Relaxed point defects in CdAlSbSe (R3m)

Each is one defect in a periodic cell, named by the atoms that it adds and removes. Nearby atoms may have rearranged, and its site needn't be the most stable one. Unless it was free, the lattice is the bulk crystal's, which may come from another functional.

Ge in place of one Al atom (Al11Cd12GeSb12Se12, charge -1), loosely relaxed in r2SCAN:
48
Lattice="-8.6993 2.5113 -7.0821 -2.1748 -8.7895 -7.0821 -10.8742 1.2556 7.0821" pbc="T T T"
Al -10.886 -3.778 -10.748
Sb -8.652 -5.002 -9.987
Sb -13.089 -5.022 -9.916
Cd -13.038 -5.01 -7.156
Cd -8.615 -4.978 -7.244
Cd -10.88 -1.285 -7.067
Cd -17.315 -5.046 -7.018
Cd -8.778 2.462 -6.908
Se -10.794 -6.232 -6.506
Se -6.53 -6.26 -6.095
Se -17.353 -2.49 -6.113
Se -8.684 -2.531 -6.095
Se -15.144 -6.29 -5.991
Se -13.05 -2.537 -6.046
Se -10.981 1.191 -6.007
Ge -10.964 -6.335 -3.807
Al -6.563 -6.277 -3.666
Al -8.713 -2.554 -3.666
Al -17.353 -2.491 -3.702
Al -6.539 1.241 -3.665
Al -15.209 -6.32 -3.562
Al -13.011 -2.551 -3.608
Al -4.344 -2.512 -3.629
Al -10.936 1.218 -3.592
Al -15.239 1.303 -3.607
Sb -15.217 -3.778 -2.774
Sb -6.511 -3.764 -2.787
Sb -2.182 -3.795 -2.76
Sb -17.402 0.002 -2.773
Sb -8.719 -0.043 -2.835
Sb -4.376 0.001 -2.759
Sb -8.708 -7.487 -2.7
Sb -10.834 -3.803 -2.7
Sb -13.099 -0.031 -2.733
Cd -8.681 0.004 -0.074
Cd -15.212 -3.755 -0.001
Cd -6.478 -3.741 -0.01
Cd -17.383 0 -0.001
Cd -13.019 0.011 0.041
Cd -4.377 0.005 0.016
Cd -10.846 -3.689 0.063
Se -13.036 -5.004 0.998
Se -15.212 -1.251 1.028
Se -6.546 -1.245 1.036
Se -17.374 2.507 0.999
Se -10.84 -1.186 1.092
Al -10.898 -1.225 3.521
Sb -10.94 1.217 4.524

Ge in place of one Al atom (Al11Cd12GeSb12Se12, charge +1), relaxed in HSE06:
48
Lattice="-8.6993 2.5113 -7.0821 -2.1748 -8.7895 -7.0821 -10.8742 1.2556 7.0821" pbc="T T T"
Cd -10.852 -6.267 -14.125
Al -10.88 -3.761 -10.719
Sb -13.051 -5.026 -9.851
Sb -8.72 -5.038 -9.845
Cd -13.04 -5.015 -7.076
Cd -8.682 -5.014 -7.072
Cd -10.862 -1.243 -7.089
Cd -17.409 -5.017 -7.046
Se -15.22 -6.28 -6.097
Se -6.522 -6.284 -6.081
Se -17.398 -2.514 -6.074
Se -13.044 -2.507 -6.092
Se -8.702 -2.509 -6.081
Se -10.863 1.26 -6.085
Se -10.87 -6.28 -6.01
Al -15.232 -6.251 -3.677
Al -6.514 -6.263 -3.663
Al -13.098 -2.512 -3.677
Al -8.678 -2.514 -3.663
Al -4.347 -2.512 -3.655
Al -15.244 1.206 -3.68
Al -10.862 1.258 -3.659
Ge -10.868 -6.279 -3.561
Al -17.427 -2.533 -3.642
Al -6.519 1.243 -3.637
Sb -8.683 -7.564 -2.767
Sb -15.239 -3.765 -2.773
Sb -6.52 -3.767 -2.778
Sb -10.888 -3.746 -2.767
Sb -2.165 -3.75 -2.781
Sb -17.399 -0.021 -2.775
Sb -13.032 0.004 -2.782
Sb -8.7 -0.004 -2.768
Sb -4.325 -0.004 -2.782
Cd -15.221 -3.76 0.004
Cd -10.872 -3.785 0.036
Cd -6.521 -3.77 -0.005
Cd -17.391 -0.001 0.003
Cd -13.056 -0.005 -0.002
Cd -8.689 -0.006 0.007
Cd -4.33 0.003 -0.008
Se -13.057 -5.017 1.012
Se -15.225 -1.257 1.001
Se -10.873 -1.258 0.985
Se -6.514 -1.259 0.988
Se -17.396 2.501 1.012
Al -10.852 -1.284 3.406
Sb -10.876 1.249 4.313

Ge in place of one Al atom (Al11Cd12GeSb12Se12, atomic moments summing to 0.5 μB), relaxed in HSE06:
48
Lattice="-8.6993 2.5113 -7.0821 -2.1748 -8.7895 -7.0821 -10.8742 1.2556 7.0821" pbc="T T T"
Al -10.878 -3.776 -10.737
Sb -13.058 -5.031 -9.888
Sb -8.684 -5.02 -9.907
Cd -13.03 -5.023 -7.121
Cd -8.679 -5.015 -7.145
Cd -10.869 -1.26 -7.086
Cd -17.362 -5.03 -7.037
Cd -8.707 2.497 -7.012
Se -10.849 -6.273 -6.199
Se -15.188 -6.29 -6.058
Se -6.529 -6.275 -6.095
Se -17.378 -2.506 -6.092
Se -13.046 -2.524 -6.084
Se -8.694 -2.522 -6.096
Se -10.9 1.235 -6.063
Al -6.518 -6.269 -3.67
Al -17.389 -2.514 -3.668
Al -13.051 -2.532 -3.656
Al -8.685 -2.521 -3.671
Al -6.528 1.247 -3.654
Al -15.236 1.253 -3.654
Al -15.233 -6.288 -3.633
Ge -10.89 -6.298 -3.638
Al -4.341 -2.513 -3.649
Al -10.9 1.235 -3.639
Sb -15.222 -3.774 -2.786
Sb -6.511 -3.765 -2.792
Sb -2.174 -3.782 -2.78
Sb -17.398 -0.008 -2.785
Sb -13.069 -0.019 -2.776
Sb -8.706 -0.014 -2.807
Sb -4.358 -0.003 -2.779
Sb -8.645 -7.539 -2.732
Sb -10.847 -3.733 -2.736
Cd -15.223 -3.76 -0.011
Cd -10.864 -3.754 0.04
Cd -6.503 -3.759 -0.016
Cd -17.388 -0.004 -0.01
Cd -13.038 -0.003 0.002
Cd -8.687 -0.001 -0.04
Cd -4.345 0.001 -0.004
Se -13.051 -5.016 0.997
Se -15.218 -1.257 1.004
Se -6.527 -1.254 1
Se -10.861 -1.237 1.021
Se -17.384 2.501 0.999
Al -10.88 -1.27 3.447
Sb -10.934 1.214 4.384

Ge in place of one Al atom (Al11Cd12GeSb12Se12, charge -1), relaxed in HSE06:
48
Lattice="-8.6993 2.5113 -7.0821 -2.1748 -8.7895 -7.0821 -10.8742 1.2556 7.0821" pbc="T T T"
Al -10.886 -3.779 -10.741
Sb -8.65 -5 -9.984
Sb -13.088 -5.023 -9.917
Cd -13.038 -5.011 -7.156
Cd -8.613 -4.976 -7.241
Cd -10.878 -1.283 -7.065
Cd -17.32 -5.04 -7.023
Cd -8.771 2.467 -6.918
Se -10.795 -6.233 -6.529
Se -6.529 -6.26 -6.096
Se -17.352 -2.488 -6.111
Se -8.684 -2.529 -6.097
Se -15.152 -6.286 -5.995
Se -13.049 -2.537 -6.049
Se -10.969 1.199 -6.01
Ge -10.964 -6.335 -3.807
Al -6.562 -6.281 -3.663
Al -8.716 -2.55 -3.663
Al -17.353 -2.491 -3.698
Al -6.54 1.242 -3.658
Al -15.214 -6.32 -3.56
Al -13.007 -2.551 -3.606
Al -4.347 -2.514 -3.627
Al -10.937 1.217 -3.592
Al -15.235 1.306 -3.605
Sb -15.214 -3.776 -2.773
Sb -6.516 -3.767 -2.785
Sb -2.187 -3.798 -2.757
Sb -17.398 0.005 -2.773
Sb -8.719 -0.041 -2.836
Sb -4.38 -0.001 -2.757
Sb -8.702 -7.487 -2.697
Sb -10.831 -3.798 -2.698
Sb -13.102 -0.034 -2.731
Cd -8.682 0.005 -0.075
Cd -15.211 -3.756 0
Cd -6.477 -3.741 -0.008
Cd -17.383 0.001 0
Cd -13.017 0.014 0.042
Cd -4.374 0.007 0.017
Cd -10.845 -3.695 0.058
Se -13.038 -5.005 1.001
Se -15.211 -1.251 1.026
Se -6.546 -1.245 1.033
Se -17.377 2.506 1.001
Se -10.841 -1.195 1.088
Al -10.902 -1.231 3.523
Sb -10.951 1.21 4.517
